Relaxed structures from a DFT study of the reaction O-H* + InCl3 → O-InCl2* + HCl (first ligand exchange) on hydroxylated rutile SnO2(110), with 4.7 terminal OH and 4.7 bridging OH per nm²

They can include metastable forms and reference structures, such as a clean host or a free molecule. Learned potentials proposed many of the starting structures, and made any amorphous part.

A slab (Cl2H23InO108Sn48), relaxed in r2SCAN+rVV10 with the first 90 atoms held:
182
Lattice="11.7086 0 0 4.0184 10.9974 0 0 0 30" pbc="T T F"
H 0.828 0.143 6.003
H 3.453 1.976 6.006
H 6.062 3.806 6
H 8.692 5.643 6.003
H 11.317 7.475 6.007
H 13.927 9.304 6.001
O 2.922 1.295 6.444
O 5.537 3.125 6.444
O 8.164 4.962 6.444
O 10.786 6.794 6.445
O 13.402 8.622 6.445
O 4.319 10.459 6.444
H 6.565 1.755 6.693
H 9.187 3.588 6.692
H 11.807 5.422 6.694
H 2.718 7.256 6.695
H 5.341 9.089 6.694
H 7.963 10.921 6.693
O 7.095 1.01 7.107
O 9.716 2.843 7.107
O 12.337 4.676 7.109
O 3.249 6.51 7.108
O 5.871 8.343 7.108
O 8.492 10.176 7.108
O 9.669 0.12 8.24
O 12.29 1.953 8.241
O 3.202 3.786 8.242
O 5.824 5.619 8.24
O 8.445 7.452 8.241
O 11.066 9.284 8.242
Sn 2.659 1.777 8.392
Sn 5.279 3.61 8.392
Sn 7.901 5.443 8.391
Sn 10.522 7.275 8.392
Sn 13.143 9.109 8.392
Sn 4.056 10.942 8.392
Sn 8.5 1.793 8.464
Sn 11.122 3.626 8.466
Sn 2.034 5.459 8.466
Sn 4.655 7.292 8.465
Sn 7.277 9.125 8.466
Sn 9.898 10.958 8.466
O 4.719 1.633 8.638
O 7.339 3.466 8.635
O 9.961 5.299 8.638
O 12.582 7.132 8.639
O 3.494 8.965 8.635
O 6.116 10.798 8.637
O 7.262 0.776 9.745
O 9.883 2.609 9.745
O 12.504 4.442 9.746
O 3.417 6.274 9.745
O 6.038 8.107 9.745
O 8.659 9.94 9.746
O 11.658 0.071 10.449
O 2.571 1.904 10.45
O 5.192 3.738 10.449
O 7.813 5.571 10.449
O 10.434 7.403 10.45
O 13.055 9.236 10.45
Sn 1.314 0.911 11.747
O 5.114 1.058 11.712
Sn 3.936 2.744 11.747
O 7.735 2.891 11.712
Sn 6.556 4.577 11.747
O 10.356 4.724 11.713
Sn 9.178 6.41 11.747
O 12.977 6.557 11.713
Sn 11.799 8.243 11.747
O 3.89 8.39 11.713
Sn 14.42 10.076 11.748
O 6.511 10.223 11.714
Sn 7.173 0.905 11.802
Sn 9.794 2.737 11.802
Sn 12.415 4.57 11.802
Sn 3.328 6.403 11.802
Sn 5.949 8.236 11.802
Sn 8.57 10.069 11.803
O 9.226 0.759 11.857
O 11.847 2.592 11.857
O 2.76 4.425 11.857
O 5.381 6.258 11.858
O 8.002 8.091 11.858
O 10.623 9.924 11.857
O 2.657 1.782 13.054
O 5.278 3.615 13.054
O 7.899 5.448 13.054
O 10.52 7.281 13.055
O 13.141 9.114 13.055
O 4.054 10.947 13.054
O 7.126 0.973 13.848
O 9.745 2.804 13.848
O 12.362 4.638 13.844
O 3.28 6.476 13.843
O 5.905 8.308 13.849
O 8.521 10.135 13.85
O 12.263 1.999 15.049
O 3.175 3.83 15.042
O 5.798 5.664 15.044
Sn 11.696 0.019 15.099
O 9.642 0.162 15.055
Sn 2.609 1.849 15.097
Sn 5.23 3.685 15.099
Sn 7.851 5.517 15.102
Sn 13.706 5.508 15.138
Sn 4.627 7.347 15.146
Sn 10.471 7.35 15.102
O 8.417 7.496 15.055
Sn 13.094 9.182 15.107
O 11.043 9.326 15.055
Sn 5.845 0.012 15.153
O 4.668 1.699 15.187
Sn 8.467 1.846 15.159
O 7.288 3.531 15.186
Sn 11.085 3.679 15.156
O 9.909 5.365 15.185
O 12.532 7.196 15.192
O 3.442 9.028 15.192
Sn 7.24 9.177 15.168
O 6.063 10.862 15.18
O 12.443 4.539 16.449
O 3.363 6.353 16.429
O 7.212 0.847 16.451
O 9.829 2.696 16.455
O 5.968 8.188 16.468
O 8.61 10.014 16.45
O 2.526 1.966 17.148
O 11.619 0.129 17.154
O 5.146 3.815 17.152
O 7.771 5.636 17.158
O 10.397 7.457 17.164
O 13.019 9.29 17.176
O 6.464 10.285 18.241
O 5.072 1.116 18.258
O 7.684 2.949 18.263
O 10.318 4.793 18.29
O 12.953 6.629 18.332
O 3.808 8.42 18.341
Sn 1.288 0.96 18.435
Sn 3.912 2.78 18.425
Sn 6.531 4.618 18.439
Sn 9.143 6.459 18.445
Sn 11.762 8.289 18.446
Sn 14.397 10.133 18.442
Sn 7.132 0.966 18.511
Sn 9.744 2.815 18.517
Sn 12.37 4.635 18.509
Sn 3.291 6.437 18.462
Sn 5.896 8.316 18.544
Sn 8.517 10.141 18.508
O 9.213 0.815 18.632
O 2.73 4.443 18.586
O 10.585 9.958 18.641
O 11.824 2.633 18.653
O 5.36 6.296 18.659
O 7.979 8.13 18.66
O 2.693 1.745 19.787
O 5.302 3.577 19.787
O 7.928 5.41 19.796
O 10.556 7.244 19.808
O 13.09 9.206 19.77
O 4.103 10.903 19.787
H 3.221 0.998 20.206
H 5.828 2.842 20.219
H 8.455 4.67 20.226
H 11.086 6.51 20.229
H 4.644 10.151 20.197
O 6.88 1.448 20.455
O 9.484 3.297 20.46
O 12.199 5.128 20.468
O 3.183 6.52 20.506
O 5.611 8.777 20.466
O 8.243 10.623 20.452
H 13.366 8.984 20.684
H 6.365 0.769 20.912
H 8.965 2.616 20.913
H 2.419 6.033 20.86
H 7.692 9.95 20.879
H 11.732 4.442 20.963
In 4.524 7.63 21.736
Cl 14.511 9.055 22.573
Cl 5.648 6.158 23.124

A slab (Cl2H23InO108Sn48), relaxed in r2SCAN+rVV10 with the first 90 atoms held:
182
Lattice="11.7086 0 0 4.0184 10.9974 0 0 0 30" pbc="T T F"
H 0.828 0.143 6.003
H 3.453 1.976 6.006
H 6.062 3.806 6
H 8.692 5.643 6.003
H 11.317 7.475 6.007
H 13.927 9.304 6.001
O 2.922 1.295 6.444
O 5.537 3.125 6.444
O 8.164 4.962 6.444
O 10.786 6.794 6.445
O 13.402 8.622 6.445
O 4.319 10.459 6.444
H 6.565 1.755 6.693
H 9.187 3.588 6.692
H 11.807 5.422 6.694
H 2.718 7.256 6.695
H 5.341 9.089 6.694
H 7.963 10.921 6.693
O 7.095 1.01 7.107
O 9.716 2.843 7.107
O 12.337 4.676 7.109
O 3.249 6.51 7.108
O 5.871 8.343 7.108
O 8.492 10.176 7.108
O 9.669 0.12 8.24
O 12.29 1.953 8.241
O 3.202 3.786 8.242
O 5.824 5.618 8.24
O 8.445 7.452 8.241
O 11.066 9.284 8.242
Sn 2.659 1.777 8.392
Sn 5.279 3.61 8.392
Sn 7.901 5.443 8.391
Sn 10.522 7.275 8.392
Sn 13.143 9.109 8.392
Sn 4.056 10.942 8.392
Sn 8.5 1.793 8.464
Sn 11.122 3.626 8.466
Sn 2.034 5.459 8.466
Sn 4.655 7.292 8.465
Sn 7.277 9.125 8.466
Sn 9.898 10.958 8.466
O 4.719 1.633 8.638
O 7.339 3.466 8.635
O 9.961 5.299 8.638
O 12.582 7.132 8.638
O 3.494 8.965 8.635
O 6.116 10.798 8.637
O 7.262 0.776 9.745
O 9.883 2.609 9.745
O 12.504 4.442 9.746
O 3.417 6.274 9.746
O 6.038 8.107 9.745
O 8.659 9.94 9.746
O 11.658 0.071 10.449
O 2.571 1.904 10.45
O 5.192 3.738 10.449
O 7.813 5.57 10.449
O 10.434 7.403 10.45
O 13.056 9.236 10.45
Sn 1.314 0.911 11.747
O 5.114 1.058 11.712
Sn 3.936 2.744 11.747
O 7.735 2.891 11.712
Sn 6.556 4.577 11.747
O 10.356 4.724 11.713
Sn 9.178 6.41 11.747
O 12.977 6.557 11.713
Sn 11.799 8.243 11.747
O 3.89 8.39 11.713
Sn 14.42 10.076 11.748
O 6.511 10.223 11.714
Sn 7.173 0.904 11.802
Sn 9.794 2.737 11.802
Sn 12.415 4.57 11.802
Sn 3.328 6.403 11.802
Sn 5.949 8.236 11.802
Sn 8.57 10.069 11.802
O 9.226 0.759 11.857
O 11.847 2.592 11.857
O 2.76 4.425 11.858
O 5.381 6.258 11.858
O 8.002 8.091 11.858
O 10.623 9.924 11.857
O 2.657 1.782 13.054
O 5.278 3.615 13.054
O 7.899 5.448 13.054
O 10.52 7.28 13.054
O 13.141 9.114 13.054
O 4.054 10.947 13.054
O 7.122 0.971 13.848
O 9.746 2.807 13.846
O 12.366 4.64 13.847
O 3.28 6.469 13.847
O 5.902 8.303 13.846
O 8.527 10.137 13.85
O 9.645 0.163 15.05
O 12.265 1.997 15.046
O 5.798 5.666 15.049
O 8.419 7.496 15.046
Sn 11.698 0.018 15.1
Sn 2.606 1.847 15.105
Sn 5.229 3.684 15.097
O 3.173 3.827 15.058
Sn 7.852 5.516 15.099
Sn 10.472 7.348 15.1
Sn 7.245 9.176 15.146
Sn 13.095 9.184 15.102
O 11.038 9.328 15.06
Sn 5.842 0.012 15.165
O 4.664 1.697 15.186
Sn 8.467 1.845 15.151
O 7.288 3.532 15.184
Sn 11.089 3.678 15.156
O 9.91 5.363 15.184
Sn 13.708 5.511 15.153
O 12.531 7.198 15.19
Sn 4.623 7.345 15.15
O 3.446 9.028 15.181
O 6.066 10.858 15.185
O 7.209 0.854 16.445
O 9.834 2.682 16.447
O 3.361 6.364 16.449
O 12.45 4.527 16.453
O 5.982 8.204 16.454
O 8.581 10.019 16.466
O 5.144 3.805 17.146
O 11.638 0.12 17.153
O 2.519 1.933 17.168
O 7.768 5.648 17.153
O 10.385 7.466 17.157
O 13.037 9.291 17.16
O 5.06 1.112 18.241
O 7.69 2.951 18.246
O 10.307 4.782 18.265
O 12.942 6.62 18.295
O 3.86 8.453 18.32
Sn 3.906 2.784 18.423
Sn 6.533 4.612 18.425
Sn 9.15 6.449 18.443
Sn 11.774 8.286 18.427
Sn 14.4 10.139 18.444
O 6.453 10.255 18.448
Sn 1.263 0.956 18.471
Sn 7.121 0.976 18.503
Sn 9.746 2.803 18.507
Sn 12.367 4.641 18.515
Sn 3.285 6.461 18.501
Sn 5.908 8.282 18.505
Sn 8.538 10.132 18.53
O 9.188 0.801 18.629
O 11.822 2.644 18.644
O 2.736 4.457 18.633
O 5.369 6.286 18.613
O 10.614 9.958 18.612
O 7.973 8.123 18.688
O 2.675 1.787 19.799
O 5.311 3.571 19.78
O 7.929 5.398 19.792
O 10.556 7.24 19.791
O 13.152 9.102 19.788
O 4.031 10.967 19.788
H 5.847 2.823 20.192
H 8.458 4.651 20.209
H 11.082 6.495 20.211
H 3.18 1.104 20.308
H 13.642 8.422 20.308
O 6.849 1.466 20.442
O 9.477 3.277 20.453
O 12.109 5.12 20.459
O 3.173 6.891 20.466
O 8.47 10.673 20.464
O 5.59 8.361 20.586
H 6.265 0.805 20.849
H 4.973 7.616 20.76
H 8.945 2.599 20.895
H 11.6 4.433 20.913
H 2.704 6.213 20.969
H 8.146 10.01 21.084
In 4.646 10.016 21.538
Cl 2.236 0.241 22.691
Cl 14.531 9.313 22.791

A slab (Cl2H23InO108Sn48), relaxed in r2SCAN+rVV10 with the first 90 atoms held:
182
Lattice="11.7086 0 0 4.0184 10.9974 0 0 0 30" pbc="T T F"
H 0.828 0.143 6.003
H 3.453 1.976 6.006
H 6.062 3.806 6
H 8.692 5.643 6.003
H 11.317 7.475 6.007
H 13.927 9.304 6.001
O 2.922 1.295 6.444
O 5.537 3.125 6.444
O 8.164 4.962 6.444
O 10.786 6.794 6.445
O 13.402 8.622 6.445
O 4.319 10.459 6.444
H 6.565 1.755 6.693
H 9.187 3.588 6.692
H 11.807 5.422 6.694
H 2.718 7.256 6.695
H 5.341 9.089 6.694
H 7.963 10.921 6.693
O 7.095 1.01 7.107
O 9.716 2.843 7.107
O 12.337 4.676 7.109
O 3.249 6.51 7.108
O 5.871 8.343 7.108
O 8.492 10.176 7.108
O 9.669 0.12 8.24
O 12.29 1.953 8.241
O 3.202 3.786 8.242
O 5.824 5.619 8.24
O 8.445 7.452 8.241
O 11.066 9.284 8.242
Sn 2.659 1.777 8.392
Sn 5.279 3.61 8.392
Sn 7.901 5.443 8.391
Sn 10.522 7.275 8.392
Sn 13.143 9.109 8.392
Sn 4.056 10.942 8.392
Sn 8.5 1.793 8.464
Sn 11.122 3.626 8.466
Sn 2.034 5.459 8.466
Sn 4.655 7.292 8.465
Sn 7.277 9.125 8.466
Sn 9.898 10.958 8.466
O 4.719 1.633 8.638
O 7.339 3.466 8.635
O 9.961 5.299 8.638
O 12.582 7.132 8.639
O 3.494 8.965 8.635
O 6.116 10.798 8.637
O 7.262 0.776 9.745
O 9.883 2.609 9.745
O 12.504 4.442 9.746
O 3.417 6.274 9.745
O 6.038 8.107 9.745
O 8.659 9.94 9.746
O 11.658 0.071 10.449
O 2.571 1.904 10.45
O 5.192 3.738 10.449
O 7.813 5.571 10.449
O 10.434 7.403 10.45
O 13.055 9.236 10.45
Sn 1.314 0.911 11.747
O 5.114 1.058 11.712
Sn 3.936 2.744 11.747
O 7.735 2.891 11.712
Sn 6.556 4.577 11.747
O 10.356 4.724 11.713
Sn 9.178 6.41 11.747
O 12.977 6.557 11.713
Sn 11.799 8.243 11.747
O 3.89 8.39 11.713
Sn 14.42 10.076 11.748
O 6.511 10.223 11.714
Sn 7.173 0.905 11.802
Sn 9.794 2.737 11.802
Sn 12.415 4.57 11.802
Sn 3.328 6.403 11.802
Sn 5.949 8.236 11.802
Sn 8.57 10.069 11.803
O 9.226 0.759 11.857
O 11.847 2.592 11.857
O 2.76 4.425 11.857
O 5.381 6.258 11.858
O 8.002 8.091 11.858
O 10.623 9.924 11.857
O 2.657 1.782 13.054
O 5.278 3.615 13.054
O 7.899 5.448 13.054
O 10.52 7.281 13.055
O 13.141 9.114 13.055
O 4.054 10.947 13.054
O 7.124 0.97 13.847
O 9.746 2.804 13.846
O 12.372 4.639 13.848
O 5.905 8.301 13.847
O 8.525 10.133 13.848
O 3.281 6.465 13.85
O 9.642 0.163 15.049
Sn 11.697 0.014 15.098
Sn 2.608 1.849 15.11
O 12.266 1.994 15.056
Sn 5.23 3.681 15.102
O 3.177 3.829 15.065
Sn 7.851 5.511 15.096
O 5.796 5.661 15.053
Sn 4.622 7.343 15.149
Sn 10.474 7.349 15.096
O 8.418 7.494 15.055
Sn 13.098 9.181 15.102
O 11.044 9.329 15.057
Sn 5.845 0.01 15.152
O 4.665 1.695 15.191
Sn 8.464 1.842 15.155
O 7.286 3.526 15.174
Sn 11.089 3.677 15.152
O 9.911 5.363 15.181
Sn 13.712 5.514 15.165
O 12.533 7.197 15.181
O 3.446 9.027 15.175
Sn 7.244 9.175 15.154
O 6.068 10.86 15.185
O 9.825 2.686 16.444
O 12.455 4.515 16.447
O 7.19 0.861 16.455
O 3.363 6.382 16.466
O 5.963 8.211 16.451
O 8.598 10.032 16.456
O 11.628 0.102 17.148
O 7.768 5.609 17.143
O 10.402 7.468 17.147
O 2.535 1.936 17.179
O 5.152 3.784 17.162
O 13.053 9.284 17.159
O 10.314 4.778 18.25
O 7.679 2.947 18.264
O 12.931 6.607 18.255
O 5.048 1.093 18.366
Sn 3.905 2.786 18.445
Sn 6.528 4.619 18.44
Sn 9.158 6.433 18.407
Sn 11.786 8.279 18.422
O 3.89 8.463 18.411
O 6.482 10.283 18.37
Sn 1.255 0.945 18.45
Sn 7.124 0.973 18.516
Sn 9.742 2.804 18.502
Sn 12.375 4.63 18.506
Sn 3.284 6.471 18.533
O 7.977 8.084 18.541
Sn 5.925 8.284 18.507
Sn 8.539 10.106 18.512
Sn 14.395 10.136 18.462
O 9.188 0.8 18.626
O 11.808 2.636 18.61
O 2.746 4.466 18.632
O 5.366 6.294 18.648
O 10.626 9.958 18.642
O 2.594 1.852 19.768
O 5.305 3.576 19.803
O 7.942 5.406 19.784
O 10.54 7.251 19.785
O 13.159 9.074 19.795
O 4.034 10.961 19.784
H 5.839 2.843 20.226
H 8.471 4.662 20.202
H 11.066 6.509 20.208
H 13.673 8.336 20.242
O 9.492 3.287 20.449
O 12.104 5.114 20.449
O 6.935 1.489 20.468
O 2.982 6.934 20.461
O 8.365 10.062 20.522
O 5.998 8.619 20.577
H 2.745 1.493 20.666
H 6.896 9.03 20.703
H 8.946 2.615 20.885
H 11.584 4.431 20.896
H 2.461 6.258 20.916
H 9.081 9.532 20.892
H 6.509 0.801 20.993
In 4.688 9.982 21.512
Cl 2.104 0.559 22.544
Cl 14.65 9.263 22.841
